Relaxed point defects in Be2ZnS3 (Cmc21)

Each is one defect in a periodic cell, named by the atoms that it adds and removes. Nearby atoms may have rearranged, and its site needn't be the most stable one. Unless it was free, the lattice is the bulk crystal's, which may come from another functional.

P in place of one S atom (Be24PS35Zn12, charge +1), relaxed in r2SCAN:
72
Lattice="-10.6637 0 0 -5.3318 9.2401 0 0 0 -11.6791" pbc="T T T"
Zn -5.333 1.067 -11.662
S -10.632 1.902 -11.102
S -5.315 4.982 -11.109
S -10.677 8.07 -11.083
S -7.252 2.189 -10.974
S -3.387 2.126 -10.889
S -12.55 5.175 -10.898
S -8.744 5.262 -10.891
S -14.067 8.277 -10.897
S -7.219 8.292 -10.908
Be -7.346 2.402 -8.95
Be -2.995 2.258 -8.905
Zn -10.363 2.074 -8.824
Be -12.472 5.07 -8.78
Zn -5.331 5.097 -8.817
Be -8.868 5.287 -8.767
Be -14.169 8.123 -8.785
Zn -10.813 8.051 -8.801
Be -7.113 8.257 -8.803
S -10.617 4.269 -8.16
S -5.336 7.32 -8.172
S -6.264 0.94 -8.006
S -1.72 0.98 -7.995
S -3.458 3.967 -7.971
S -7.276 4.173 -7.967
S -12.639 6.946 -7.952
S -8.802 7.256 -7.98
P -8.458 0.793 -7.838
Be -1.787 1.008 -5.837
Be -3.524 4.047 -5.825
Zn -10.632 4.142 -5.832
Be -7.159 4.122 -5.814
Be -12.501 7.109 -5.817
Be -8.865 7.209 -5.842
Zn -5.319 7.227 -5.846
Be -8.822 0.988 -5.72
Zn -5.444 1.057 -5.727
S -5.325 4.975 -5.266
S -10.655 1.896 -5.24
S -10.697 8.043 -5.236
S -3.458 2.081 -5.102
S -8.75 5.258 -5.06
S -7.23 8.293 -5.066
S -7.278 2.186 -4.957
S -12.57 5.152 -5.044
S -14.074 8.255 -5.003
Zn -10.659 2.018 -2.921
Be -7.147 2.11 -2.861
Be -3.521 2.067 -2.933
Be -12.466 5.14 -2.92
Zn -5.333 5.097 -2.95
Be -8.849 5.193 -2.932
Be -14.175 8.213 -2.899
Zn -10.684 8.179 -2.912
Be -7.135 8.249 -2.933
S -5.326 1.192 -2.298
S -10.643 4.267 -2.338
S -5.333 7.339 -2.337
S -8.753 0.948 -2.128
S -1.909 0.959 -2.143
S -3.426 4.029 -2.149
S -7.252 4.074 -2.137
S -12.576 7.088 -2.123
S -8.758 7.148 -2.136
Be -8.847 0.987 -0.031
Be -1.785 0.993 -0.026
Be -3.506 4.091 -0.034
Zn -10.619 4.16 -0.039
Be -7.149 4.157 -0.045
Be -12.482 7.148 -0.012
Be -8.847 7.195 -0.019
Zn -5.313 7.23 -0.036

P in place of one S atom (Be24PS35Zn12, charge +3), loosely relaxed in r2SCAN:
72
Lattice="-10.6637 0 0 -5.3318 9.2401 0 0 0 -11.6791" pbc="T T T"
Zn -10.477 4.2 -11.587
S -5.267 4.992 -11.073
S -10.678 8.023 -11.087
S -14.023 7.99 -10.989
S -3.497 2.115 -10.889
S -7.187 2.344 -10.888
S -12.479 5.045 -10.885
S -8.639 5.339 -10.863
S -7.175 8.335 -10.896
P -9.292 1.976 -10.663
Be -14.244 8.15 -8.917
Zn -5.349 5.133 -8.753
Be -12.515 5.183 -8.757
Zn -10.723 8.176 -8.772
Be -7.168 8.257 -8.759
S -8.973 1.12 -8.702
Be -3.602 2.104 -8.738
Be -7.065 2.235 -8.745
Be -8.822 5.24 -8.743
S -5.409 1.189 -8.159
S -5.361 7.388 -8.195
S -10.668 4.407 -8.108
S -3.449 4.054 -7.979
S -12.652 7.161 -7.998
S -8.787 7.179 -7.968
S -2.043 0.941 -7.941
Zn -10.859 2.188 -7.92
S -7.273 4.096 -7.936
Be -3.544 4.087 -5.853
Be -12.487 7.161 -5.868
Zn -5.387 7.22 -5.883
Zn -5.344 1.05 -5.84
Be -1.931 0.962 -5.803
Be -7.169 4.13 -5.815
Zn -10.654 4.297 -5.77
Be -8.88 7.185 -5.843
Be -8.905 1.021 -5.264
S -10.715 1.936 -5.28
S -5.347 4.989 -5.267
S -10.698 8.057 -5.27
S -14.118 8.261 -5.095
S -7.246 2.146 -5.04
S -3.463 2.142 -5.047
S -12.606 5.207 -5.037
S -8.74 5.251 -5.009
S -7.264 8.278 -5.048
Zn -5.331 5.084 -2.971
Be -14.177 8.128 -2.98
Zn -10.681 8.142 -2.97
Zn -10.711 2.033 -2.856
Be -7.111 2.109 -2.911
Be -3.552 2.092 -2.942
Be -12.47 5.111 -2.917
Be -8.839 5.165 -2.894
Be -7.163 8.206 -2.949
S -5.35 1.161 -2.354
S -5.345 7.327 -2.382
S -8.768 0.89 -2.234
S -10.63 4.221 -2.237
S -12.56 7.053 -2.167
S -1.947 0.936 -2.142
S -7.236 4.048 -2.136
S -3.435 4.025 -2.144
S -8.769 7.13 -2.124
Be -8.893 0.444 -0.286
Be -2.271 0.816 -0.142
Zn -5.355 0.963 -0.088
Be -3.497 4.064 -0.05
Be -7.071 4.274 -0.063
Be -12.382 6.97 -0.076
Zn -5.367 7.16 -0.115
Be -8.833 7.227 -0.019

P in place of one S atom (Be24PS35Zn12, charge +2, atomic moments summing to 0.6 μB), loosely relaxed in r2SCAN:
72
Lattice="-10.6637 0 0 -5.3318 9.2401 0 0 0 -11.6791" pbc="T T T"
S -5.327 4.92 -11.08
S -10.65 8.058 -11.071
P -11.486 2.15 -10.926
S -7.22 2.128 -10.892
S -8.78 5.137 -10.9
S -12.621 5.368 -10.87
S -7.273 8.102 -10.877
S -14.149 8.34 -10.891
S -2.987 2.286 -10.822
Be -8.841 5.136 -8.765
Zn -5.334 5.089 -8.756
Be -7.121 2.086 -8.734
Be -3.455 2.104 -8.65
Be -12.488 5.221 -8.743
Zn -10.663 8.172 -8.739
Be -7.146 8.171 -8.74
Be -14.191 8.255 -8.741
Zn -10.705 2.037 -8.548
S -5.288 1.2 -8.22
S -10.672 4.292 -8.161
S -5.318 7.332 -8.173
S -8.761 0.982 -7.985
S -7.242 4.026 -7.98
S -3.404 4.065 -7.953
S -8.767 7.091 -7.969
S -12.584 7.153 -7.958
S -1.926 0.885 -7.928
Zn -5.289 1.065 -5.872
Zn -5.307 7.211 -5.854
Be -8.841 1.001 -5.827
Be -1.803 0.973 -5.785
Be -7.136 4.076 -5.847
Be -3.503 4.094 -5.824
Zn -10.658 4.151 -5.816
Be -8.853 7.139 -5.843
Be -12.47 7.18 -5.833
S -5.325 4.969 -5.26
S -10.652 8.066 -5.266
S -10.656 1.894 -5.23
S -7.21 2.109 -5.074
S -8.741 5.192 -5.055
S -7.227 8.244 -5.061
S -14.078 8.295 -5.058
S -3.395 2.133 -5.047
S -12.557 5.218 -5.043
Be -7.121 2.102 -2.963
Zn -5.329 5.089 -2.962
Zn -10.661 8.17 -2.97
Be -7.137 8.161 -2.962
Zn -10.686 2.03 -2.919
Be -3.49 2.099 -2.931
Be -8.843 5.142 -2.937
Be -12.461 5.177 -2.928
Be -14.179 8.221 -2.95
S -5.298 1.199 -2.344
S -10.66 4.256 -2.307
S -5.315 7.324 -2.34
S -1.917 0.886 -2.176
S -7.234 4.028 -2.156
S -8.746 0.969 -2.147
S -3.404 4.054 -2.135
S -12.569 7.138 -2.139
S -8.772 7.096 -2.145
Be -1.929 0.617 -0.155
Be -8.474 0.832 -0.153
Zn -5.463 0.944 -0.118
Be -7.147 4.088 -0.059
Zn -5.323 7.154 -0.052
Be -3.471 4.216 -0.046
Zn -10.753 4.274 -0.003
Be -8.887 7.065 -0.036
Be -12.495 7.244 -0.027

P in place of one S atom (Be48PS71Zn24, charge -1), relaxed in r2SCAN:
144
Lattice="10.6637 6.1601 -5.8396 10.6637 -6.1601 5.8396 0 -12.3201 -5.8396" pbc="T T T"
Zn 10.661 -4.164 -8.861
Be 8.844 -7.146 -8.762
Be 12.484 -7.144 -8.76
S 10.664 -8.05 -8.156
S 10.665 -1.897 -8.139
S 7.24 -8.288 -7.966
S 14.083 -8.291 -7.966
S 8.743 -5.207 -7.943
S 12.581 -5.204 -7.943
Be 1.804 -11.313 -5.84
Be 8.851 -11.312 -5.84
Be 12.474 -11.311 -5.841
Be 19.521 -11.313 -5.839
Zn 5.331 -11.237 -5.834
Zn 15.999 -11.237 -5.834
Be 3.502 -8.238 -5.827
Be 7.144 -8.233 -5.84
Zn 10.665 -8.159 -5.841
Be 14.181 -8.234 -5.839
Be 17.823 -8.236 -5.828
Be 8.844 -5.154 -5.841
Be 12.479 -5.153 -5.842
Zn 5.332 -5.084 -5.84
Zn 15.998 -5.084 -5.84
Be 7.146 -2.072 -5.841
Be 14.179 -2.075 -5.84
Zn 10.666 -2 -5.849
Be 8.852 1.006 -5.838
Be 12.473 1.008 -5.84
Zn 10.664 4.183 -5.831
S 10.662 -10.415 -5.24
S 5.332 -7.333 -5.243
S 15.992 -7.333 -5.244
S 10.661 -4.254 -5.234
S 10.662 1.91 -5.241
S 3.443 -10.196 -5.044
S 7.254 -10.188 -5.046
S 14.075 -10.19 -5.047
S 17.886 -10.193 -5.043
S 8.752 -7.112 -5.041
S 12.577 -7.109 -5.04
S 7.243 -4.025 -5.04
S 14.086 -4.029 -5.041
S 8.751 -0.951 -5.041
S 12.578 -0.947 -5.04
Zn 5.334 -13.399 -2.924
Zn 15.988 -13.4 -2.924
Be 8.859 -13.322 -2.92
Be 12.47 -13.321 -2.919
Be 3.51 -10.251 -2.919
Zn 10.661 -10.319 -2.923
Be 7.146 -10.243 -2.918
Be 14.182 -10.245 -2.92
Be 17.818 -10.25 -2.918
Be 1.801 -7.165 -2.925
Zn 5.325 -7.239 -2.928
Be 8.851 -7.164 -2.918
Be 12.478 -7.162 -2.916
Zn 16 -7.24 -2.929
Be 19.528 -7.166 -2.926
Zn 10.661 -4.154 -2.926
Be 3.518 -4.083 -2.92
Be 7.147 -4.081 -2.917
Be 14.182 -4.083 -2.918
Be 17.811 -4.082 -2.918
Zn 5.328 -1.077 -2.923
Zn 15.996 -1.076 -2.923
Be 8.854 -1 -2.918
Be 12.476 -0.999 -2.917
Zn 10.663 2.029 -2.924
Be 7.145 2.077 -2.917
Be 14.184 2.076 -2.919
S 10.665 -14.192 -2.334
S 5.338 -11.144 -2.318
S 15.992 -11.145 -2.318
S 10.665 -8.063 -2.318
S 5.334 -4.983 -2.321
S 15.996 -4.984 -2.322
S 10.665 -1.902 -2.314
S 5.339 1.173 -2.32
S 15.991 1.174 -2.32
S 14.078 -14.451 -2.128
S 7.246 -14.448 -2.13
S 8.748 -11.363 -2.126
S 12.576 -11.36 -2.128
S 3.417 -8.285 -2.125
S 7.241 -8.284 -2.129
S 14.084 -8.287 -2.128
S 17.908 -8.283 -2.126
S 1.911 -5.201 -2.127
S 8.751 -5.207 -2.123
S 12.572 -5.204 -2.124
S 19.413 -5.204 -2.125
S 3.421 -2.131 -2.127
S 7.245 -2.123 -2.127
S 14.08 -2.127 -2.127
S 17.903 -2.129 -2.127
S 8.755 0.956 -2.129
S 12.57 0.959 -2.129
Zn 10.664 -14.428 0.025
Be 8.846 -11.323 0.007
Be 12.479 -11.322 0.005
Be 7.143 -8.233 -0.002
Zn 10.665 -8.168 0.002
Be 14.181 -8.235 -0.001
Be 8.856 -5.151 0.008
Zn 5.335 -5.089 -0.004
Be 12.468 -5.149 0.007
Zn 15.995 -5.087 -0.003
Be 3.518 -2.083 0.008
Be 7.144 -2.071 -0.001
Be 14.18 -2.072 0
Be 17.805 -2.083 0.007
Zn 10.663 -2.007 0.01
P 10.663 -16.613 0.572
S 10.662 -10.414 0.599
S 5.331 -7.336 0.598
S 15.992 -7.335 0.598
S 10.661 -4.251 0.613
S 5.335 -1.177 0.595
S 15.988 -1.177 0.595
S 8.753 -13.257 0.793
S 12.576 -13.255 0.794
S 7.244 -10.181 0.793
S 14.085 -10.185 0.792
S 8.75 -7.113 0.785
S 12.578 -7.11 0.786
S 3.426 -4.043 0.792
S 7.243 -4.027 0.786
S 14.085 -4.03 0.785
S 17.903 -4.04 0.794
S 1.937 -0.971 0.794
S 19.39 -0.974 0.793
S 8.749 -0.947 0.787
S 12.578 -0.945 0.787
Zn 10.661 -10.31 2.918
Be 8.848 -7.157 2.916
Be 12.481 -7.155 2.917
Be 7.147 -4.089 2.917
Be 14.183 -4.09 2.916
Zn 10.663 -4.132 2.968
S 10.665 -8.057 3.52
S 8.733 -5.215 3.688
S 12.594 -5.213 3.687

P in place of one S atom (Be48PS71Zn24, atomic moments summing to 0.6 μB), relaxed in r2SCAN:
144
Lattice="10.6637 6.1601 -5.8396 10.6637 -6.1601 5.8396 0 -12.3201 -5.8396" pbc="T T T"
Be 8.845 -7.159 -8.753
Zn 10.667 -4.171 -8.776
Be 12.472 -7.144 -8.742
S 10.664 -8.062 -8.158
S 10.674 -1.903 -8.139
S 7.241 -8.292 -7.965
S 14.08 -8.282 -7.97
S 8.743 -5.217 -7.937
S 12.582 -5.203 -7.939
Be 19.493 -11.39 -5.872
Be 1.926 -11.308 -5.898
Be 8.851 -11.314 -5.84
Be 12.477 -11.311 -5.843
Zn 5.343 -11.24 -5.839
Zn 15.996 -11.245 -5.838
Be 3.53 -8.212 -5.842
Be 7.151 -8.232 -5.839
Zn 10.668 -8.16 -5.837
Be 14.188 -8.233 -5.839
Be 17.832 -8.248 -5.84
Be 8.847 -5.159 -5.828
Be 12.481 -5.153 -5.824
Zn 5.335 -5.076 -5.838
Zn 15.997 -5.092 -5.84
Be 7.149 -2.077 -5.841
Be 14.184 -2.074 -5.835
Zn 10.668 -2.001 -5.834
Be 8.848 1 -5.84
Be 12.474 1.006 -5.839
Zn 10.648 4.155 -5.845
S 10.663 -10.414 -5.243
S 5.343 -7.328 -5.242
S 16.01 -7.344 -5.246
S 10.664 -4.255 -5.233
S 10.661 1.905 -5.242
S 3.431 -10.169 -5.039
S 7.248 -10.188 -5.044
S 14.085 -10.189 -5.048
S 17.916 -10.205 -5.045
S 8.756 -7.115 -5.039
S 12.584 -7.111 -5.04
S 7.246 -4.028 -5.038
S 14.091 -4.03 -5.042
S 8.752 -0.953 -5.043
S 12.583 -0.947 -5.041
Zn 5.334 -13.399 -2.922
Zn 15.999 -13.394 -2.927
Be 8.85 -13.32 -2.923
Be 12.484 -13.314 -2.931
Zn 10.663 -10.318 -2.926
Be 17.821 -10.254 -2.91
Be 3.515 -10.246 -2.901
Be 7.146 -10.243 -2.916
Be 14.186 -10.241 -2.92
Be 1.812 -7.164 -2.914
Zn 5.331 -7.235 -2.924
Be 8.853 -7.165 -2.915
Be 12.479 -7.163 -2.915
Zn 15.998 -7.244 -2.928
Be 19.531 -7.177 -2.92
Zn 10.661 -4.154 -2.922
Be 3.517 -4.082 -2.919
Be 7.144 -4.081 -2.914
Be 14.183 -4.085 -2.917
Be 17.808 -4.093 -2.921
Zn 5.33 -1.077 -2.927
Zn 15.994 -1.08 -2.924
Be 8.851 -1.003 -2.918
Be 12.477 -1.002 -2.916
Zn 10.66 2.007 -2.924
Be 7.142 2.075 -2.919
Be 14.178 2.079 -2.918
S 10.673 -14.201 -2.342
S 5.334 -11.146 -2.319
S 15.995 -11.143 -2.319
S 10.667 -8.066 -2.319
S 5.33 -4.981 -2.316
S 15.995 -4.991 -2.324
S 10.664 -1.903 -2.316
S 5.326 1.175 -2.317
S 15.989 1.175 -2.32
S 7.248 -14.452 -2.131
S 14.084 -14.442 -2.129
S 8.751 -11.367 -2.128
S 12.579 -11.361 -2.131
S 3.422 -8.286 -2.124
S 7.242 -8.287 -2.128
S 14.085 -8.286 -2.126
S 17.912 -8.29 -2.13
S 1.913 -5.204 -2.125
S 8.749 -5.207 -2.124
S 12.573 -5.205 -2.125
S 19.415 -5.215 -2.131
S 3.413 -2.121 -2.128
S 7.241 -2.122 -2.127
S 14.082 -2.129 -2.128
S 17.902 -2.138 -2.132
S 8.749 0.954 -2.127
S 12.573 0.957 -2.129
Zn 10.744 -14.356 -0.026
Be 8.864 -11.332 0
Be 12.486 -11.304 -0.004
Be 7.146 -8.243 -0.004
Zn 10.663 -8.168 -0.004
Be 14.182 -8.232 0
Be 8.848 -5.155 0.002
Be 12.471 -5.15 0.001
Zn 5.33 -5.08 0.002
Zn 15.992 -5.103 -0.01
Be 3.51 -2.063 -0.004
Be 7.141 -2.071 -0.002
Be 14.181 -2.074 -0.004
Be 17.793 -2.101 -0.002
Zn 10.664 -2.003 0.003
P 10.579 -16.573 0.633
S 10.668 -10.416 0.597
S 5.334 -7.334 0.598
S 15.995 -7.342 0.598
S 10.659 -4.252 0.607
S 5.321 -1.168 0.598
S 15.991 -1.179 0.595
S 8.79 -13.299 0.785
S 12.603 -13.246 0.798
S 7.252 -10.205 0.791
S 14.086 -10.182 0.794
S 8.749 -7.118 0.783
S 12.574 -7.108 0.791
S 17.897 -4.05 0.791
S 3.41 -4.016 0.793
S 7.24 -4.026 0.789
S 14.085 -4.032 0.786
S 19.386 -0.994 0.794
S 1.886 -0.913 0.794
S 8.746 -0.949 0.79
S 12.58 -0.946 0.784
Zn 10.662 -10.322 2.914
Be 8.842 -7.174 2.905
Be 12.468 -7.167 2.913
Be 7.137 -4.09 2.914
Zn 10.639 -4.131 2.934
Be 14.189 -4.071 2.907
S 10.659 -8.065 3.517
S 8.733 -5.227 3.684
S 12.577 -5.198 3.695
